Relaxed structures from a DFT study of gaseous Se(NH2); name: amidoselenium

They can include metastable forms and fragments. An ion may have rearranged or come apart. Learned potentials proposed many of the starting structures.

The neutral form of Se(NH2) (2 H, 1 N and 1 Se atoms, doublet), relaxed in ωB97X-D3(BJ):
4
pbc="F F F"
Se 0.576 -0.166 1.474
N -0.036 0.052 -0.178
H 0.295 -0.522 -0.934
H -0.835 0.635 -0.362

The cation of Se(NH2) (2 H, 1 N and 1 Se atoms, charge +1, singlet), relaxed in ωB97X-D3(BJ):
4
pbc="F F F"
Se 0.57 -0.166 1.422
N -0.057 0.017 -0.143
H 0.319 -0.501 -0.937
H -0.831 0.649 -0.342

The anion of Se(NH2) (2 H, 1 N and 1 Se atoms, charge -1, singlet), relaxed in ωB97X-D3(BJ):
4
pbc="F F F"
Se 0.706 -0.132 1.447
N -0.362 -0.207 -0.179
H 0.304 -0.412 -0.918
H -0.649 0.751 -0.35
